Relaxed structures from a DFT study of the reaction Ge2H6(g) → GeH3* + GeH3* (dissociative adsorption; the two halves go to facing atoms of two dimer rows) at whichever two nearby dimer atoms give the lowest path (bare Si and bare Si) on clean Si(001)-2×1, strained by −3.0% in its plane

They can include metastable forms and reference structures, such as a clean host or a free molecule. Learned potentials proposed many of the starting structures, and made any amorphous part.

A slab (Ge2H38Si112), relaxed in r2SCAN+rVV10 with the first 64 atoms held:
152
Lattice="14.9135 0 0 0 14.9135 0 0 0 27.5" pbc="T T F"
H 1.864 0.753 6
H 5.593 0.753 6
H 9.321 0.753 6
H 13.049 0.753 6
H 1.864 2.975 6
H 5.593 2.975 6
H 9.321 2.975 6
H 13.049 2.975 6
H 1.864 4.482 6
H 5.593 4.482 6
H 9.321 4.482 6
H 13.049 4.482 6
H 1.864 6.704 6
H 5.593 6.704 6
H 9.321 6.704 6
H 13.049 6.704 6
H 1.864 8.21 6
H 5.593 8.21 6
H 9.321 8.21 6
H 13.049 8.21 6
H 1.864 10.432 6
H 5.593 10.432 6
H 9.321 10.432 6
H 13.049 10.432 6
H 1.864 11.938 6
H 5.593 11.938 6
H 9.321 11.938 6
H 13.049 11.938 6
H 1.864 14.16 6
H 5.593 14.16 6
H 9.321 14.16 6
H 13.049 14.16 6
Si 1.864 1.864 6.993
Si 5.593 1.864 6.993
Si 9.321 1.864 6.993
Si 13.049 1.864 6.993
Si 1.864 5.593 6.993
Si 5.593 5.593 6.993
Si 9.321 5.593 6.993
Si 13.049 5.593 6.993
Si 1.864 9.321 6.993
Si 5.593 9.321 6.993
Si 9.321 9.321 6.993
Si 13.049 9.321 6.993
Si 1.864 13.049 6.993
Si 5.593 13.049 6.993
Si 9.321 13.049 6.993
Si 13.049 13.049 6.993
Si 0 1.864 8.38
Si 3.728 1.864 8.38
Si 7.457 1.864 8.38
Si 11.185 1.864 8.38
Si 0 5.593 8.38
Si 3.728 5.593 8.38
Si 7.457 5.593 8.38
Si 11.185 5.593 8.38
Si 0 9.321 8.38
Si 3.728 9.321 8.38
Si 7.457 9.321 8.38
Si 11.185 9.321 8.38
Si 0 13.049 8.38
Si 3.728 13.049 8.38
Si 7.457 13.049 8.38
Si 11.185 13.049 8.38
Si 3.749 0 9.769
Si 7.395 0 9.771
Si 11.199 0 9.769
Si 14.852 0 9.77
Si 3.783 3.727 9.767
Si 7.438 3.727 9.764
Si 11.242 3.728 9.773
Si 14.89 3.728 9.766
Si 3.745 7.457 9.766
Si 7.399 7.457 9.764
Si 11.218 7.457 9.76
Si 14.853 7.457 9.77
Si 3.786 11.187 9.767
Si 7.442 11.186 9.767
Si 11.243 11.185 9.773
Si 14.891 11.185 9.767
Si 9.309 7.457 11.042
Si 1.842 0.001 11.065
Si 9.294 -0.001 11.072
Si 1.882 3.73 11.065
Si 9.337 3.727 11.07
Si 1.842 7.457 11.068
Si 1.884 11.186 11.064
Si 9.342 11.182 11.076
Si 13.019 0 11.246
Si 5.618 3.719 11.236
Si 13.076 3.732 11.25
Si 5.567 7.457 11.237
Si 5.62 11.194 11.237
Si 5.565 0 11.252
Si 13.027 7.457 11.252
Si 13.077 11.181 11.25
Si 1.864 1.866 12.428
Si 9.32 1.864 12.438
Si 1.862 5.592 12.432
Si 9.357 5.603 12.403
Si 1.866 9.324 12.43
Si 9.366 9.305 12.413
Si 1.865 13.05 12.428
Si 9.321 13.049 12.441
Si 5.596 1.866 12.683
Si 13.05 1.863 12.676
Si 5.576 5.586 12.655
Si 13.042 5.592 12.685
Si 5.579 9.327 12.657
Si 13.043 9.321 12.687
Si 5.598 13.048 12.684
Si 13.051 13.05 12.676
Si 7.553 5.632 13.906
Si 7.556 9.283 13.909
Si 0.088 1.746 13.979
Si 7.546 1.742 13.997
Si 3.64 1.986 13.979
Si 11.101 1.976 13.984
Si 3.641 5.472 13.978
Si 11.074 5.527 13.966
Si 0.084 5.711 13.981
Si 0.088 9.203 13.979
Si 3.644 9.447 13.979
Si 11.083 9.379 13.981
Si 3.642 12.932 13.979
Si 11.104 12.937 13.987
Si 0.089 13.167 13.979
Si 7.545 13.174 14.001
Si 2.74 0.002 14.724
Si 10.196 -0.001 14.736
Si 0.987 3.73 14.726
Si 8.5 3.698 14.734
Si 2.753 7.46 14.723
Si 0.988 11.183 14.727
Si 8.502 11.218 14.736
Si 10.586 7.448 15.204
Si 8.191 7.456 15.217
Si 0.537 0 15.516
Si 7.992 0.002 15.533
Si 3.192 3.729 15.519
Si 10.697 3.749 15.492
Si 0.551 7.458 15.513
Si 3.194 11.189 15.519
Si 10.698 11.166 15.494
H 5.512 7.531 16.933
Ge 7.003 7.439 17.269
H 12.683 6.402 17.422
Ge 11.485 7.347 17.407
H 11.938 8.729 17.866
H 7.248 6.145 18.04
H 7.38 8.631 18.144
H 10.439 6.826 18.39

A slab (Ge2H38Si112), relaxed in r2SCAN+rVV10 with the first 64 atoms held:
152
Lattice="14.9135 0 0 0 14.9135 0 0 0 27.5" pbc="T T F"
H 1.864 0.753 6
H 5.593 0.753 6
H 9.321 0.753 6
H 13.049 0.753 6
H 1.864 2.975 6
H 5.593 2.975 6
H 9.321 2.975 6
H 13.049 2.975 6
H 1.864 4.482 6
H 5.593 4.482 6
H 9.321 4.482 6
H 13.049 4.482 6
H 1.864 6.704 6
H 5.593 6.704 6
H 9.321 6.704 6
H 13.049 6.704 6
H 1.864 8.21 6
H 5.593 8.21 6
H 9.321 8.21 6
H 13.049 8.21 6
H 1.864 10.432 6
H 5.593 10.432 6
H 9.321 10.432 6
H 13.049 10.432 6
H 1.864 11.938 6
H 5.593 11.938 6
H 9.321 11.938 6
H 13.049 11.938 6
H 1.864 14.16 6
H 5.593 14.16 6
H 9.321 14.16 6
H 13.049 14.16 6
Si 1.864 1.864 6.993
Si 5.593 1.864 6.993
Si 9.321 1.864 6.993
Si 13.049 1.864 6.993
Si 1.864 5.593 6.993
Si 5.593 5.593 6.993
Si 9.321 5.593 6.993
Si 13.049 5.593 6.993
Si 1.864 9.321 6.993
Si 5.593 9.321 6.993
Si 9.321 9.321 6.993
Si 13.049 9.321 6.993
Si 1.864 13.049 6.993
Si 5.593 13.049 6.993
Si 9.321 13.049 6.993
Si 13.049 13.049 6.993
Si 0 1.864 8.38
Si 3.728 1.864 8.38
Si 7.457 1.864 8.38
Si 11.185 1.864 8.38
Si 0 5.593 8.38
Si 3.728 5.593 8.38
Si 7.457 5.593 8.38
Si 11.185 5.593 8.38
Si 0 9.321 8.38
Si 3.728 9.321 8.38
Si 7.457 9.321 8.38
Si 11.185 9.321 8.38
Si 0 13.049 8.38
Si 3.728 13.049 8.38
Si 7.457 13.049 8.38
Si 11.185 13.049 8.38
Si 3.749 0 9.769
Si 7.394 0 9.77
Si 11.2 0 9.769
Si 14.851 0 9.769
Si 3.785 3.726 9.766
Si 7.441 3.728 9.766
Si 11.243 3.728 9.773
Si 14.889 3.729 9.767
Si 3.745 7.457 9.766
Si 7.4 7.457 9.764
Si 11.218 7.457 9.76
Si 14.852 7.457 9.771
Si 3.785 11.187 9.766
Si 7.44 11.187 9.765
Si 11.244 11.186 9.773
Si 14.89 11.185 9.767
Si 9.309 7.456 11.044
Si 1.841 -0.001 11.064
Si 9.293 -0.001 11.07
Si 1.883 3.728 11.062
Si 9.341 3.733 11.074
Si 1.842 7.457 11.067
Si 1.884 11.185 11.062
Si 9.34 11.184 11.071
Si 13.019 0 11.246
Si 5.619 3.718 11.235
Si 5.568 7.456 11.236
Si 5.618 11.196 11.234
Si 5.566 0 11.252
Si 13.076 3.733 11.252
Si 13.026 7.456 11.254
Si 13.076 11.18 11.251
Si 1.865 1.864 12.426
Si 9.321 1.865 12.435
Si 1.867 5.59 12.428
Si 9.365 5.607 12.414
Si 1.865 9.323 12.43
Si 9.363 9.309 12.406
Si 1.866 13.048 12.427
Si 9.322 13.048 12.438
Si 5.598 1.866 12.683
Si 13.052 1.863 12.677
Si 5.579 5.584 12.653
Si 13.043 5.592 12.69
Si 5.577 9.33 12.652
Si 13.042 9.321 12.689
Si 5.598 13.048 12.683
Si 13.052 13.049 12.676
Si 7.552 5.628 13.908
Si 7.552 9.286 13.902
Si 0.09 1.744 13.979
Si 7.547 1.739 13.995
Si 3.641 1.984 13.978
Si 11.102 1.976 13.981
Si 3.645 5.468 13.976
Si 11.082 5.532 13.984
Si 0.09 5.708 13.978
Si 0.088 9.201 13.981
Si 3.644 9.448 13.976
Si 11.078 9.384 13.976
Si 3.642 12.931 13.978
Si 11.103 12.939 13.984
Si 0.09 13.164 13.979
Si 7.546 13.172 13.997
Si 2.738 0.001 14.721
Si 10.194 0 14.732
Si 0.995 3.727 14.723
Si 8.502 3.695 14.734
Si 2.757 7.458 14.716
Si 0.994 11.181 14.725
Si 8.5 11.216 14.735
Si 8.179 7.459 15.209
Si 10.574 7.461 15.206
Si 7.991 0 15.53
Si 3.2 3.727 15.519
Si 10.698 3.742 15.495
Si 0.558 7.454 15.509
Si 3.2 11.188 15.52
Si 10.698 11.168 15.494
Si 0.537 14.911 15.514
H 5.524 7.367 16.983
Ge 7.02 7.494 17.279
Ge 11.33 7.507 17.458
H 12.838 7.733 17.518
H 7.262 8.813 18.006
H 10.994 6.187 18.146
H 7.439 6.335 18.177
H 10.625 8.636 18.204

A slab (Ge2H38Si112), relaxed in r2SCAN+rVV10 with the first 64 atoms held:
152
Lattice="14.9135 0 0 0 14.9135 0 0 0 27.5" pbc="T T F"
H 1.864 0.753 6
H 5.593 0.753 6
H 9.321 0.753 6
H 13.049 0.753 6
H 1.864 2.975 6
H 5.593 2.975 6
H 9.321 2.975 6
H 13.049 2.975 6
H 1.864 4.482 6
H 5.593 4.482 6
H 9.321 4.482 6
H 13.049 4.482 6
H 1.864 6.704 6
H 5.593 6.704 6
H 9.321 6.704 6
H 13.049 6.704 6
H 1.864 8.21 6
H 5.593 8.21 6
H 9.321 8.21 6
H 13.049 8.21 6
H 1.864 10.432 6
H 5.593 10.432 6
H 9.321 10.432 6
H 13.049 10.432 6
H 1.864 11.938 6
H 5.593 11.938 6
H 9.321 11.938 6
H 13.049 11.938 6
H 1.864 14.16 6
H 5.593 14.16 6
H 9.321 14.16 6
H 13.049 14.16 6
Si 1.864 1.864 6.993
Si 5.593 1.864 6.993
Si 9.321 1.864 6.993
Si 13.049 1.864 6.993
Si 1.864 5.593 6.993
Si 5.593 5.593 6.993
Si 9.321 5.593 6.993
Si 13.049 5.593 6.993
Si 1.864 9.321 6.993
Si 5.593 9.321 6.993
Si 9.321 9.321 6.993
Si 13.049 9.321 6.993
Si 1.864 13.049 6.993
Si 5.593 13.049 6.993
Si 9.321 13.049 6.993
Si 13.049 13.049 6.993
Si 0 1.864 8.38
Si 3.728 1.864 8.38
Si 7.457 1.864 8.38
Si 11.185 1.864 8.38
Si 0 5.593 8.38
Si 3.728 5.593 8.38
Si 7.457 5.593 8.38
Si 11.185 5.593 8.38
Si 0 9.321 8.38
Si 3.728 9.321 8.38
Si 7.457 9.321 8.38
Si 11.185 9.321 8.38
Si 0 13.049 8.38
Si 3.728 13.049 8.38
Si 7.457 13.049 8.38
Si 11.185 13.049 8.38
Si 3.749 0 9.769
Si 7.394 0 9.771
Si 11.199 0 9.768
Si 14.852 0 9.769
Si 3.784 3.726 9.767
Si 7.441 3.727 9.766
Si 11.242 3.728 9.773
Si 14.89 3.729 9.767
Si 3.745 7.457 9.766
Si 7.4 7.457 9.764
Si 11.218 7.457 9.759
Si 14.853 7.457 9.771
Si 3.785 11.187 9.766
Si 7.441 11.186 9.766
Si 11.243 11.185 9.773
Si 14.89 11.185 9.768
Si 9.309 7.456 11.043
Si 1.841 0.001 11.064
Si 9.293 -0.001 11.07
Si 1.883 3.729 11.065
Si 9.34 3.731 11.075
Si 1.842 7.457 11.068
Si 1.884 11.185 11.065
Si 9.341 11.183 11.075
Si 13.019 -0.001 11.245
Si 5.619 3.717 11.235
Si 5.568 7.456 11.238
Si 5.619 11.196 11.235
Si 5.566 0 11.253
Si 13.075 3.733 11.252
Si 13.026 7.457 11.253
Si 13.075 11.18 11.252
Si 1.864 1.865 12.427
Si 9.32 1.863 12.437
Si 1.864 5.592 12.431
Si 9.364 5.607 12.411
Si 1.866 9.322 12.431
Si 9.365 9.306 12.409
Si 1.865 13.049 12.426
Si 9.32 13.049 12.439
Si 5.597 1.866 12.685
Si 13.051 1.862 12.675
Si 5.578 5.583 12.654
Si 13.04 5.593 12.689
Si 5.578 9.33 12.653
Si 13.04 9.32 12.69
Si 5.598 13.048 12.684
Si 13.051 13.05 12.675
Si 7.554 5.628 13.906
Si 7.555 9.285 13.902
Si 0.088 1.744 13.979
Si 7.547 1.741 13.999
Si 3.639 1.985 13.979
Si 11.102 1.974 13.982
Si 3.644 5.467 13.978
Si 11.079 5.533 13.983
Si 0.086 5.709 13.98
Si 0.087 9.202 13.98
Si 3.646 9.448 13.979
Si 11.077 9.381 13.982
Si 3.641 12.932 13.979
Si 11.103 12.939 13.984
Si 0.089 13.167 13.978
Si 7.546 13.173 14.001
Si 2.739 0.001 14.723
Si 10.195 0 14.736
Si 0.984 3.727 14.725
Si 8.504 3.696 14.737
Si 2.758 7.458 14.714
Si 0.986 11.183 14.724
Si 8.502 11.217 14.735
Si 8.168 7.458 15.215
Si 10.565 7.457 15.211
Si 7.991 0.001 15.536
Si 3.19 3.727 15.52
Si 10.702 3.743 15.495
Si 0.56 7.456 15.508
Si 3.192 11.19 15.518
Si 10.699 11.169 15.495
Si 0.537 14.912 15.515
Ge 7.009 7.466 17.298
H 6.088 6.249 17.371
H 6.157 8.73 17.4
Ge 11.31 7.459 17.469
H 12.835 7.492 17.533
H 10.808 6.206 18.178
H 10.747 8.679 18.192
H 7.971 7.426 18.48
